Relaxed point defects in Sc2MoO6 (P321)

Each is one defect in a periodic cell, named by the atoms that it adds and removes. Nearby atoms may have rearranged, and its site needn't be the most stable one. Unless it was free, the lattice is the bulk crystal's, which may come from another functional.

O in place of one Mo atom (Mo8O55Sc18, charge -3, atomic moments summing to 0.9 μB), loosely relaxed in r2SCAN:
81
Lattice="8.7167 0 -4.7699 -4.3583 7.5488 -4.7699 4.3583 7.5488 4.7699" pbc="T T T"
Sc 5.224 9.415 -7.488
Sc 5.599 5.751 -7.419
Sc 2.11 7.51 -7.355
O 4.308 4.172 -6.05
O 7.231 4.454 -6.137
O 0.144 6.617 -6.099
O 7.271 9.167 -6.055
O 1.45 9.255 -6.096
O 5.665 11.664 -6.033
O 3.018 6.692 -5.687
O 5.769 6.827 -5.682
O 4.279 9.122 -5.7
Sc 7.214 2.696 -4.775
Sc 2.695 4.822 -4.653
Sc -1.23 7.596 -4.718
Sc 2.757 10.294 -4.68
Sc 7.214 12.366 -4.654
Mo 4.363 7.536 -4.631
Sc 7.581 7.488 -4.63
O 8.74 3.607 -3.551
O -1.25 5.763 -3.63
O 4.212 5.949 -3.598
O 5.805 8.205 -3.592
O 3.064 8.471 -3.599
O 5.634 13.351 -3.567
O 2.983 3.137 -3.466
O -2.725 7.796 -3.45
O 8.908 8.535 -3.455
O 1.214 10.922 -3.51
O 7.646 1.255 -3.437
O 5.665 3.443 -3.439
O 1.405 5.829 -3.446
O 7.388 5.89 -3.383
O 0.124 8.466 -3.443
O 7.273 10.707 -3.442
O 4.296 11.007 -3.429
O 8.183 13.475 -3.401
Sc 1.289 12.653 -2.517
Sc 1.327 2.249 -2.372
Mo 4.454 2.456 -2.382
Mo -0.08 4.981 -2.382
Sc 5.728 5.265 -2.367
Sc 10.427 7.642 -2.431
Sc 5.669 9.855 -2.369
Mo 4.364 12.682 -2.372
Mo 8.84 4.981 -2.291
Sc 1.694 7.546 -2.349
Mo -0.237 9.984 -2.326
Mo 8.767 10.247 -2.315
O 1.328 4.161 -1.359
O 3.029 1.614 -1.334
O 4.336 4.042 -1.286
O 7.333 4.343 -1.289
O 0.092 6.613 -1.315
O 8.932 6.647 -1.288
O 1.32 9.337 -1.301
O 7.396 9.277 -1.293
O 10.106 9.366 -1.293
O -0.119 11.604 -1.337
O 5.657 11.721 -1.318
O 2.876 11.931 -1.331
O -0.146 1.857 -1.165
O 1.208 14.331 -1.161
O 3.046 6.648 -1.053
O 5.81 6.877 -1.057
O 4.226 9.138 -1.065
Sc 2.727 10.316 -0.05
Sc 2.763 4.772 -0.017
Mo 4.373 7.549 -0.011
Sc 7.583 7.6 -0.02
O 4.238 5.95 1.011
O 3.071 8.47 1.042
O 5.801 8.222 1.051
O 2.798 3.067 1.274
O 7.318 5.894 1.304
O 8.991 8.455 1.277
O 4.346 10.993 1.265
O 1.265 11.091 1.287
O 1.475 5.822 1.357
O 3.262 6.615 3.553
O 4.37 7.274 4.12

O in place of one Mo atom (Mo8O55Sc18, charge -5, atomic moments summing to 0.9 μB), loosely relaxed in r2SCAN:
81
Lattice="8.7167 0 -4.7699 -4.3583 7.5488 -4.7699 4.3583 7.5488 4.7699" pbc="T T T"
Sc 2.429 7.269 -7.662
Sc 5.613 5.82 -7.445
Sc 5.363 9.518 -7.394
O 4.27 4.219 -6.083
O 7.237 4.441 -6.127
O 0.19 6.584 -6.111
O 7.322 9.237 -6.089
O 5.648 11.648 -6.128
O 1.436 9.397 -6.026
O 3.077 6.718 -5.772
O 5.787 6.83 -5.671
O 4.347 9.173 -5.631
Sc 7.302 2.649 -4.776
Sc -1.386 7.52 -4.831
Sc 7.571 7.579 -4.694
Sc 2.832 10.386 -4.671
Sc 7.194 12.165 -4.742
Sc 2.714 4.778 -4.627
Mo 4.345 7.557 -4.638
O 8.792 3.633 -3.623
O -1.24 5.753 -3.612
O 4.202 5.962 -3.608
O 5.808 8.189 -3.578
O 3.025 8.45 -3.627
O 5.648 13.188 -3.614
O 5.668 3.431 -3.467
O 0.137 8.476 -3.47
O 8.905 8.565 -3.452
O 1.233 10.952 -3.461
O 8.198 13.431 -3.513
O 2.986 3.138 -3.45
O 1.412 5.806 -3.449
O 7.392 5.897 -3.436
O -2.732 7.823 -3.364
O 7.243 10.649 -3.438
O 4.322 10.922 -3.405
O 7.736 1.365 -3.272
Mo -0.123 10.005 -2.458
Mo 4.524 2.356 -2.415
Mo -0.081 4.942 -2.381
Mo 8.836 5.038 -2.42
Sc 5.706 5.233 -2.37
Sc 10.418 7.692 -2.387
Mo 4.375 12.679 -2.357
Sc 1.328 2.186 -2.298
Sc 1.68 7.512 -2.349
Sc 5.668 9.823 -2.323
Mo 8.772 10.284 -2.325
Sc 1.296 12.861 -2.289
O 3.096 1.675 -1.32
O 4.347 4.119 -1.301
O 1.332 4.158 -1.347
O 7.344 4.349 -1.338
O 0.081 6.613 -1.321
O 8.877 6.666 -1.327
O 1.348 9.298 -1.299
O 7.421 9.271 -1.268
O 10.1 9.484 -1.317
O -0.086 11.621 -1.332
O 5.687 11.696 -1.295
O 2.937 11.853 -1.335
O 11.749 6.418 -1.228
O 1.583 14.372 -1.19
O -0.137 1.782 -1.141
O 5.802 6.858 -1.052
O 3.049 6.661 -1.043
O 4.217 9.12 -1.043
O 11.296 7.416 -0.436
Sc 2.849 4.747 -0.092
Sc 2.712 10.283 -0.062
Mo 4.373 7.532 0.027
Sc 7.563 7.566 -0.041
O 5.818 8.226 1.031
O 4.236 5.962 1.058
O 3.073 8.462 1.067
O 2.821 3.097 1.245
O 7.362 5.83 1.282
O 1.455 5.881 1.306
O 9.048 8.404 1.26
O 4.343 10.96 1.291
O 1.249 11.118 1.259

Sc in place of one O atom (Mo9O53Sc19, charge +3), loosely relaxed in r2SCAN:
81
Lattice="8.7167 0 -4.7699 -4.3583 7.5488 -4.7699 4.3583 7.5488 4.7699" pbc="T T T"
Mo 4.365 7.552 -9.515
Sc 1.899 7.502 -7.197
Sc 5.657 5.265 -7.121
Sc 5.69 9.841 -7.051
O 7.285 4.369 -6.074
O 1.391 9.218 -6.071
O 7.443 9.328 -6.064
O 5.707 11.731 -6.083
O 4.339 4.04 -6.043
O 0.205 6.653 -5.971
O 5.835 6.905 -5.862
O 3.092 6.551 -5.785
O 4.206 9.072 -5.833
Sc 7.04 2.722 -4.797
Mo 4.4 7.487 -4.795
Sc 7.593 7.677 -4.847
Sc 2.698 10.153 -4.78
Sc 7.361 12.258 -4.834
Sc 2.899 4.703 -4.651
Sc -1.231 7.657 -4.68
O 7.419 0.929 -3.709
O 4.288 5.931 -3.678
O 5.837 8.201 -3.737
O -2.955 8.286 -3.695
O 3.139 8.436 -3.669
O 8.566 13.546 -3.655
O 2.91 2.902 -3.541
O 8.667 3.305 -3.474
O 1.427 5.73 -3.466
O -1.355 5.879 -3.46
O 7.295 5.934 -3.516
O 0.221 8.547 -3.498
O 7.254 10.671 -3.481
O 1.298 11.088 -3.531
O 4.241 11.111 -3.525
O 5.613 3.453 -3.42
O 8.903 8.427 -3.382
O 5.741 13.275 -3.448
Mo 8.722 5.065 -2.861
Sc 5.573 9.783 -2.54
Sc 1.304 13.029 -2.535
Mo 4.407 2.456 -2.359
Mo -0.018 5.044 -2.41
Sc 1.742 7.54 -2.44
Sc 10.667 7.647 -2.379
Mo 8.669 10.027 -2.395
Mo 0.085 10.142 -2.446
Sc 1.241 2.279 -2.294
Sc 5.675 5.294 -2.276
Mo 4.399 12.636 -2.034
O 1.428 9.339 -1.36
O 7.259 9.269 -1.362
O 0.102 11.72 -1.369
O 3.013 1.693 -1.282
O 1.275 4.116 -1.294
O 4.308 4.063 -1.319
O 7.307 4.314 -1.343
O 0.164 6.631 -1.344
O 10.03 9.242 -1.253
O 5.655 11.64 -1.251
O 2.892 11.986 -1.317
O 3.098 6.603 -1.152
O -0.276 1.502 -1.131
O 4.241 9.157 -1.073
O 11.736 6.594 -1.005
O 5.848 6.936 -0.956
O 1.442 14.437 -1.014
Sc 8.698 5.143 -0.117
Mo 4.291 7.55 -0.118
Sc 2.808 4.717 -0.04
Sc 2.712 10.313 0.026
Sc 7.301 8.055 0.275
O 4.121 5.997 1.04
O 2.987 8.493 0.952
O 1.43 5.901 1.233
O 5.599 8.187 1.233
O 2.931 3.173 1.318
O 7.461 6.034 1.292
O 8.989 8.437 1.343
O 1.236 10.981 1.312
O 4.291 11.005 1.305

Sc in place of one O atom (Mo9O53Sc19, charge +5), loosely relaxed in r2SCAN:
81
Lattice="8.7167 0 -4.7699 -4.3583 7.5488 -4.7699 4.3583 7.5488 4.7699" pbc="T T T"
Sc 5.661 5.262 -7.153
Sc 1.947 7.507 -7.22
Sc 5.76 9.704 -7.047
O 4.376 3.987 -6.059
O 7.272 4.355 -6.097
O 1.425 9.218 -6.061
O 7.442 9.334 -6.035
O 0.261 6.692 -5.884
O 5.841 6.939 -5.915
O 3.116 6.538 -5.797
O 4.208 9.112 -5.801
Sc 6.86 2.678 -4.916
Sc 7.614 7.635 -4.856
Mo 4.42 7.467 -4.826
Sc 7.348 12.31 -4.801
Sc 2.919 4.656 -4.657
Sc 2.669 10.051 -4.666
Sc -1.229 7.678 -4.639
O 7.446 1 -3.7
O 8.721 3.288 -3.712
O 4.301 5.906 -3.723
O 5.846 8.123 -3.716
O -2.97 8.286 -3.696
O 8.526 13.568 -3.658
O 2.926 2.81 -3.573
O 3.157 8.401 -3.644
O 1.447 5.716 -3.458
O -1.34 5.886 -3.459
O 7.386 5.856 -3.518
O 0.238 8.59 -3.489
O 7.225 10.66 -3.524
O 4.188 11.09 -3.496
O 1.273 11.15 -3.54
O 4.692 0.903 -3.414
O 5.627 3.475 -3.406
O 8.91 8.403 -3.43
O 5.72 13.251 -3.4
Mo 8.703 4.807 -2.881
Sc 5.56 9.75 -2.557
Sc 10.716 7.628 -2.49
Mo 8.648 10.015 -2.473
Sc 1.287 13.094 -2.529
Mo -0.001 5.029 -2.42
Sc 1.739 7.524 -2.416
Mo 0.107 10.186 -2.427
Sc 1.242 2.273 -2.269
Mo 4.448 2.461 -2.308
Sc 5.658 5.36 -2.322
Mo 4.411 12.692 -1.92
O 9.92 4.344 -1.37
O 7.384 4.453 -1.41
O 7.246 9.277 -1.409
O 1.436 9.375 -1.372
O 0.071 11.756 -1.357
O 3.043 1.718 -1.26
O 1.288 4.114 -1.287
O 4.337 4.085 -1.325
O 0.186 6.618 -1.338
O 9.97 9.132 -1.302
O 2.881 12.037 -1.277
O -0.339 1.487 -1.181
O 3.156 6.59 -1.171
O 5.648 11.623 -1.223
O 4.26 9.153 -1.08
O 11.666 6.62 -0.979
O 1.418 14.484 -0.997
O 5.908 6.944 -0.918
Mo 4.335 7.551 -0.13
Sc 2.827 4.714 -0.034
Mo 13.038 7.58 -0.014
Sc 2.743 10.326 0.014
Sc 8.601 5.09 0.072
Sc 7.315 8.243 0.331
O 2.998 8.522 0.907
O 4.044 6.044 1.09
O 1.333 5.821 1.273
O 5.583 8.169 1.27
O 1.221 10.971 1.284
O 4.315 11 1.306
O 2.895 3.179 1.36
O 7.47 6.085 1.386

Sc in place of one O atom (Mo9O53Sc19, charge +4, atomic moments summing to 0.8 μB), loosely relaxed in r2SCAN:
81
Lattice="8.7167 0 -4.7699 -4.3583 7.5488 -4.7699 4.3583 7.5488 4.7699" pbc="T T T"
Sc 1.92 7.505 -7.196
Sc 5.658 5.267 -7.125
Sc 5.723 9.789 -7.044
O 7.278 4.366 -6.079
O 1.396 9.215 -6.066
O 5.657 11.769 -6.11
O 4.35 4.019 -6.047
O 7.443 9.338 -6.048
O 0.224 6.673 -5.937
O 5.84 6.919 -5.877
O 3.105 6.542 -5.789
O 4.203 9.083 -5.832
Mo 8.706 0.009 -4.756
Sc 6.971 2.701 -4.847
Mo 4.409 7.482 -4.802
Sc 7.605 7.67 -4.849
Sc 2.686 10.12 -4.762
Sc 7.364 12.268 -4.834
Sc -1.237 7.667 -4.666
Sc 2.905 4.69 -4.649
O 7.427 0.95 -3.706
O 4.291 5.928 -3.69
O 5.84 8.181 -3.73
O -2.967 8.286 -3.696
O 3.144 8.435 -3.668
O 8.556 13.545 -3.664
O 2.914 2.867 -3.551
O 8.696 3.293 -3.55
O 1.433 5.725 -3.462
O -1.353 5.884 -3.456
O 7.331 5.907 -3.506
O 0.223 8.559 -3.492
O 7.244 10.665 -3.496
O 1.293 11.109 -3.538
O 4.225 11.116 -3.518
O 5.616 3.46 -3.415
O 8.908 8.412 -3.387
O 5.734 13.269 -3.43
Mo 8.718 4.959 -2.869
Sc 5.565 9.775 -2.543
Sc 1.3 13.052 -2.536
Mo -0.013 5.044 -2.411
Sc 1.745 7.536 -2.434
Sc 10.704 7.658 -2.421
Mo 8.658 10.026 -2.422
Mo 0.099 10.156 -2.448
Sc 1.233 2.278 -2.278
Mo 4.413 2.455 -2.348
Sc 5.663 5.31 -2.292
Mo 4.405 12.662 -1.984
O 7.334 4.354 -1.365
O 7.251 9.277 -1.375
O 1.43 9.351 -1.365
O 0.097 11.735 -1.371
O 3.02 1.704 -1.272
O 1.276 4.116 -1.287
O 4.321 4.069 -1.318
O 0.174 6.629 -1.34
O 10.005 9.202 -1.261
O 2.886 12.007 -1.306
O -0.314 1.487 -1.159
O 3.122 6.595 -1.165
O 5.652 11.635 -1.237
O 4.242 9.154 -1.084
O 11.7 6.598 -0.992
O 1.429 14.46 -1.014
O 5.879 6.943 -0.944
Mo 4.31 7.548 -0.131
Sc 2.817 4.711 -0.041
Sc 8.671 5.11 -0.043
Sc 2.725 10.321 0.019
Sc 7.298 8.124 0.302
O 2.993 8.507 0.925
O 4.099 6.016 1.051
O 5.586 8.191 1.243
O 2.923 3.171 1.33
O 1.4 5.872 1.265
O 7.469 6.056 1.316
O 9.011 8.442 1.349
O 1.229 10.971 1.307
O 4.297 11.007 1.308

Mo in place of one O atom (Mo10O53Sc18, charge +2), loosely relaxed in r2SCAN:
81
Lattice="8.7167 0 -4.7699 -4.3583 7.5488 -4.7699 4.3583 7.5488 4.7699" pbc="T T T"
Sc 1.82 7.524 -7.236
Sc 5.669 5.295 -7.118
Sc 5.641 9.834 -7.141
O 7.284 4.384 -6.076
O 0.161 6.62 -6.116
O 1.368 9.218 -6.09
O 7.399 9.289 -6.085
O 4.334 4.075 -6.035
O 5.694 11.63 -5.979
O 5.826 6.909 -5.85
O 3.067 6.608 -5.829
O 4.193 9.107 -5.836
Mo 4.381 7.538 -4.817
Sc 7.588 7.646 -4.801
Sc 2.632 10.153 -4.758
Sc 7.379 12.259 -4.752
Sc 7.132 2.781 -4.736
Sc 2.857 4.786 -4.684
Sc -1.19 7.596 -4.742
O 5.814 8.238 -3.753
O 7.451 0.927 -3.703
O 4.267 5.958 -3.7
O -2.9 8.256 -3.715
O 3.109 8.427 -3.673
O 8.597 13.552 -3.653
O 5.728 13.291 -3.596
O 2.911 3.095 -3.471
O 8.692 3.415 -3.466
O 1.401 5.777 -3.477
O -1.352 5.875 -3.469
O 7.309 5.995 -3.466
O 0.212 8.536 -3.499
O 1.289 11.051 -3.471
O 4.25 11.073 -3.454
O 5.644 3.447 -3.423
O 8.901 8.441 -3.361
O 7.27 10.675 -3.435
Mo 8.717 5.166 -2.635
Sc 5.64 9.752 -2.46
Sc 1.259 12.939 -2.478
Sc 1.26 2.267 -2.37
Mo 4.354 2.492 -2.381
Mo -0.009 5.045 -2.4
Sc 1.757 7.543 -2.397
Sc 10.626 7.595 -2.359
Mo 0.02 10.08 -2.419
Sc 5.648 5.284 -2.349
Mo 8.724 10.043 -2.334
Mo 4.348 12.522 -2.109
O 3.001 1.692 -1.303
O 1.279 4.11 -1.324
O 4.319 4.074 -1.296
O 7.273 4.243 -1.266
O 0.155 6.625 -1.335
O 1.388 9.316 -1.314
O 7.301 9.276 -1.305
O 0.061 11.685 -1.333
O 5.671 11.651 -1.268
O 2.874 11.967 -1.256
O 10.08 9.274 -1.241
O -0.198 1.548 -1.097
O 3.065 6.627 -1.099
O 5.775 6.941 -1.087
O 4.198 9.171 -1.065
O 1.471 14.436 -1.053
O 11.833 6.59 -1.041
Mo 8.71 5.145 -0.22
Mo 4.329 7.56 -0.079
Mo 0.028 0.015 -0.004
Sc 2.762 4.765 -0.025
Sc 7.417 7.768 0.088
Sc 2.703 10.273 0.052
O 4.172 5.996 1.034
O 3.035 8.49 1.038
O 5.716 8.198 1.115
O 1.44 5.905 1.247
O 7.414 5.905 1.204
O 2.922 3.194 1.328
O 8.917 8.481 1.306
O 1.236 10.993 1.33
O 4.292 11.012 1.293

Mo in place of one O atom (Mo10O53Sc18, charge +4), loosely relaxed in r2SCAN:
81
Lattice="8.7167 0 -4.7699 -4.3583 7.5488 -4.7699 4.3583 7.5488 4.7699" pbc="T T T"
Sc 5.6 9.728 -7.284
Sc 1.776 7.491 -7.174
Sc 5.629 5.305 -7.054
O 4.289 4.08 -6.066
O 0.188 6.599 -6.1
O 1.395 9.303 -6.121
O 7.273 9.35 -6.143
O 5.757 11.669 -6.132
O 7.319 4.242 -5.939
O 3.118 6.598 -5.894
O 5.851 6.95 -5.785
O 4.23 9.162 -5.833
Sc 2.775 4.728 -4.787
Mo 8.635 5.241 -4.802
Mo 4.333 7.548 -4.841
Sc -1.082 7.61 -4.814
Sc 2.716 10.263 -4.761
Sc 7.03 2.557 -4.691
Sc 7.428 8.039 -4.655
Sc 7.233 12.298 -4.691
O 3.015 8.469 -3.761
O 4.154 5.982 -3.743
O -2.854 8.174 -3.744
O 8.652 13.462 -3.692
O 7.548 0.861 -3.62
O 8.602 3.548 -3.557
O 7.386 5.994 -3.565
O 5.695 8.199 -3.609
O 5.616 3.503 -3.509
O 7.274 10.536 -3.521
O 1.206 11.049 -3.531
O 4.288 10.997 -3.487
O 5.779 13.287 -3.484
O 2.888 3.147 -3.425
O 1.433 5.818 -3.429
O 0.188 8.476 -3.406
O 9.004 8.474 -3.382
O -1.336 5.873 -3.346
Mo 0.061 4.97 -2.609
Mo 4.411 2.498 -2.467
Sc 5.594 5.402 -2.47
Mo -0.023 10.119 -2.445
Mo 8.691 10.055 -2.367
Mo 4.349 12.565 -2.414
Sc 1.296 12.894 -2.424
Sc 1.327 2.162 -2.329
Sc 1.848 7.664 -2.338
Sc 10.659 7.717 -2.272
Sc 5.586 9.795 -2.335
Mo 8.752 5.005 -2.071
O 4.43 4.118 -1.371
O 7.208 4.383 -1.373
O 8.969 6.638 -1.367
O 3.052 1.716 -1.3
O 7.352 9.242 -1.288
O 1.34 9.365 -1.302
O -0.022 11.649 -1.326
O 5.625 11.646 -1.318
O 2.898 11.956 -1.335
O 1.303 4.159 -1.203
O 10.062 9.279 -1.219
O -0.221 1.479 -1.104
O 3.076 6.583 -1.071
O 4.103 9.08 -1.108
O 1.489 14.449 -1.084
O 11.797 6.564 -1.007
O 0.232 6.796 -0.97
O 5.788 6.876 -1.026
Sc 3.027 4.664 -0.103
Mo 4.317 7.549 -0.017
Sc 7.491 7.59 0.032
Sc 2.671 10.335 -0.041
Mo 0.066 15.029 -0.013
O 3.06 8.513 1.043
O 4.08 6.014 1.131
O 5.777 8.205 1.07
O 2.87 3.134 1.26
O 7.383 5.876 1.273
O 8.937 8.503 1.257
O 4.365 10.947 1.257
O 1.298 11.006 1.398

Mo in place of one O atom (Mo10O53Sc18, charge +6), loosely relaxed in r2SCAN:
81
Lattice="8.7167 0 -4.7699 -4.3583 7.5488 -4.7699 4.3583 7.5488 4.7699" pbc="T T T"
Sc 1.763 7.583 -7.151
Sc 5.677 5.311 -7.071
Sc 5.713 9.817 -7.019
O 4.24 4.083 -6.054
O 0.217 6.613 -6.113
O 1.354 9.345 -6.133
O 7.264 4.456 -6.035
O 7.455 9.224 -5.98
O 5.732 11.698 -6.042
O 3.048 6.617 -5.861
O 5.78 6.957 -5.866
O 4.167 9.148 -5.839
Mo 4.309 7.556 -4.865
Sc 2.673 4.735 -4.771
Sc -1.041 7.666 -4.846
Sc 7.282 12.261 -4.776
Sc 7.319 2.837 -4.747
Sc 7.464 7.533 -4.699
Sc 2.636 10.294 -4.702
Mo -4.212 7.528 -4.637
O 7.427 0.852 -3.789
O 4.046 5.991 -3.726
O -2.856 8.296 -3.689
O 3.104 8.539 -3.718
O 8.644 13.532 -3.657
O 5.678 3.519 -3.554
O 5.735 8.024 -3.613
O 2.875 3.094 -3.47
O 1.289 5.651 -3.526
O 9.102 8.279 -3.528
O 0.276 8.503 -3.452
O 7.335 10.595 -3.496
O 4.287 11.026 -3.508
O 5.817 13.335 -3.504
O 8.807 3.512 -3.385
O -1.325 5.923 -3.376
O 7.52 5.862 -3.393
O 1.244 11.053 -3.369
O -1.353 10.676 -3.253
O 9.995 10.967 -3.335
Sc 1.841 7.397 -2.707
Mo 4.455 2.588 -2.584
Sc 5.681 9.795 -2.562
Mo -0.082 4.831 -2.53
Sc 5.586 5.487 -2.517
Mo 4.467 12.595 -2.472
Sc 1.296 2.031 -2.326
Mo 0.081 9.986 -2.28
Mo 8.645 4.995 -2.163
Mo 8.709 10.099 -2.237
Sc 1.407 12.877 -2.177
Sc 10.799 7.717 -1.816
O 4.44 4.167 -1.416
O 7.386 9.087 -1.413
O 5.643 11.591 -1.383
O 1.137 3.979 -1.35
O 9.054 6.601 -1.278
O 2.953 12.026 -1.256
O 7.272 4.436 -1.221
O 3.037 6.544 -1.172
O 1.532 9.016 -1.225
O -0.298 1.449 -1.139
O 2.997 2.008 -1.116
O 0.327 6.681 -1.113
O 4.189 9.236 -1.116
O 10.065 9.43 -1.11
O 0.288 11.442 -1.056
O 1.595 14.629 -1.077
O 5.703 6.774 -0.961
Sc 2.819 4.002 -0.287
Mo 4.289 7.773 -0.192
Sc 2.517 10.493 -0.078
Sc 7.478 7.434 0.027
Mo 1.716 7.24 0.171
O 5.672 8.064 1.081
O 1.827 5.833 1.223
O 2.978 8.438 1.179
O 7.363 5.832 1.333
O 8.795 8.484 1.338
O 4.196 10.886 1.267
O 3.448 6.394 3.589

Mo in place of one O atom (Mo10O53Sc18, charge +8), loosely relaxed in r2SCAN:
81
Lattice="8.7167 0 -4.7699 -4.3583 7.5488 -4.7699 4.3583 7.5488 4.7699" pbc="T T T"
Sc 1.757 7.58 -7.192
Sc 5.716 9.883 -7.058
Sc 5.701 5.326 -7.048
O 1.378 9.373 -6.17
O 0.228 6.639 -6.137
O 5.713 11.716 -6.054
O 4.251 4.113 -5.953
O 7.284 4.416 -6.04
O 7.426 9.215 -6.017
O 3.039 6.606 -5.871
O 4.139 9.161 -5.915
O 5.733 6.883 -5.745
Mo 4.209 7.64 -4.916
Sc 7.3 2.786 -4.759
Sc -0.977 7.626 -4.827
Sc 7.319 12.187 -4.788
Sc 2.597 4.75 -4.733
Sc 2.606 10.408 -4.74
Mo -4.151 7.487 -4.626
Sc 7.254 7.673 -4.626
O 7.426 0.783 -3.862
O 3.037 8.638 -3.79
O -2.847 8.269 -3.653
O 8.669 13.491 -3.669
O 5.664 3.557 -3.59
O 3.833 6.161 -3.564
O 5.619 8.112 -3.6
O 9.136 8.257 -3.566
O 1.233 5.667 -3.482
O 7.391 10.557 -3.477
O 4.282 11.052 -3.534
O 5.795 13.339 -3.544
O 2.871 3.104 -3.449
O 8.76 3.528 -3.401
O -1.343 5.88 -3.383
O 7.497 5.961 -3.396
O 0.356 8.424 -3.398
O 1.214 11.051 -3.369
O -1.327 10.669 -3.268
O 10.007 10.936 -3.263
Sc 2.078 7.329 -2.695
Mo 4.463 2.607 -2.575
Mo -0.114 4.734 -2.581
Sc 5.549 5.494 -2.632
Sc 5.692 9.883 -2.539
Mo 4.427 12.625 -2.51
Mo 0.098 9.908 -2.334
Sc 1.365 2.046 -2.222
Mo 8.644 5.025 -2.212
Mo 8.734 10.162 -2.127
Sc 1.355 12.868 -2.116
Sc 10.949 7.631 -1.803
O 1.164 3.983 -1.362
O 4.455 4.224 -1.448
O 7.399 9.073 -1.406
O 5.636 11.644 -1.392
O 7.257 4.523 -1.253
O 9.112 6.628 -1.298
O 2.955 12.037 -1.265
O 1.555 8.902 -1.209
O 3.066 2.044 -1.077
O 0.266 6.621 -1.076
O 4.232 9.267 -1.105
O 10.08 9.346 -1.135
O 1.652 14.677 -1.089
O 5.671 6.812 -1.033
O 0.402 11.301 -0.996
O 3.027 6.604 -0.866
Sc 2.86 4.078 -0.277
Mo 4.483 7.836 -0.158
Sc 2.413 10.493 -0.141
Sc 7.652 7.429 -0.023
Mo 1.423 7.182 0.156
O 3.014 8.164 1.064
O 5.746 8.16 1.062
O 1.646 5.794 1.248
O 4.167 10.802 1.245
O 7.315 5.867 1.329
O 8.816 8.51 1.312
O 3.594 6.267 3.523
O 4.057 8.923 3.583

Mo in place of one O atom (Mo10O53Sc18, charge +3, atomic moments summing to 0.9 μB), loosely relaxed in r2SCAN:
81
Lattice="8.7167 0 -4.7699 -4.3583 7.5488 -4.7699 4.3583 7.5488 4.7699" pbc="T T T"
Sc 1.84 7.515 -7.2
Sc 5.677 5.293 -7.106
Sc 5.68 9.765 -7.078
O 7.282 4.382 -6.054
O 0.178 6.626 -6.106
O 1.365 9.216 -6.096
O 7.409 9.306 -6.058
O 4.33 4.057 -6.045
O 5.665 11.679 -5.981
O 5.84 6.922 -5.852
O 3.096 6.584 -5.84
O 4.192 9.095 -5.816
Sc 7.052 2.745 -4.779
Mo 4.391 7.504 -4.792
Mo -4.322 7.58 -4.752
Sc -1.162 7.567 -4.756
Sc 7.595 7.686 -4.811
Sc 2.624 10.106 -4.766
Sc 7.399 12.299 -4.777
Sc 2.801 4.771 -4.724
O 7.456 0.932 -3.697
O 4.256 5.931 -3.709
O 5.818 8.201 -3.724
O -2.894 8.268 -3.718
O 3.086 8.39 -3.686
O 8.615 13.557 -3.661
O 5.773 13.343 -3.617
O 2.913 3.09 -3.476
O 1.399 5.774 -3.457
O 0.2 8.54 -3.489
O 7.269 10.667 -3.471
O 4.233 10.976 -3.51
O 1.27 11.068 -3.499
O 8.664 3.376 -3.409
O 5.65 3.458 -3.41
O -1.349 5.876 -3.448
O 7.339 5.952 -3.45
O 8.918 8.423 -3.348
Mo 8.736 5.083 -2.745
Sc 1.263 12.961 -2.455
Mo 4.35 2.467 -2.407
Mo -0.005 5.044 -2.385
Sc 1.745 7.542 -2.383
Sc 10.691 7.69 -2.352
Sc 5.625 9.752 -2.449
Mo 0.05 10.1 -2.437
Mo 8.693 10.063 -2.381
Sc 1.255 2.274 -2.343
Sc 5.609 5.28 -2.327
Mo 4.353 12.559 -2.214
O 3.013 1.697 -1.303
O 1.279 4.114 -1.285
O 4.33 4.068 -1.29
O 0.158 6.624 -1.304
O 1.39 9.337 -1.323
O 7.304 9.27 -1.32
O 5.671 11.649 -1.33
O 0.066 11.693 -1.338
O 2.876 11.983 -1.309
O 7.278 4.318 -1.248
O 10.067 9.275 -1.239
O -0.231 1.542 -1.112
O 3.068 6.609 -1.101
O 5.788 6.936 -1.06
O 4.187 9.155 -1.089
O 1.465 14.464 -1.054
O 11.819 6.606 -1.036
Mo 8.683 5.067 -0.095
Mo 4.311 7.562 -0.089
Sc 2.834 4.721 -0.043
Sc 2.73 10.34 0.014
Sc 7.382 7.808 0.118
O 4.155 6.017 1.049
O 3.036 8.524 1.002
O 5.696 8.228 1.116
O 7.365 5.969 1.199
O 1.441 5.89 1.329
O 8.934 8.481 1.292
O 1.247 10.986 1.325
O 4.302 11.019 1.308
O 2.897 3.192 1.356
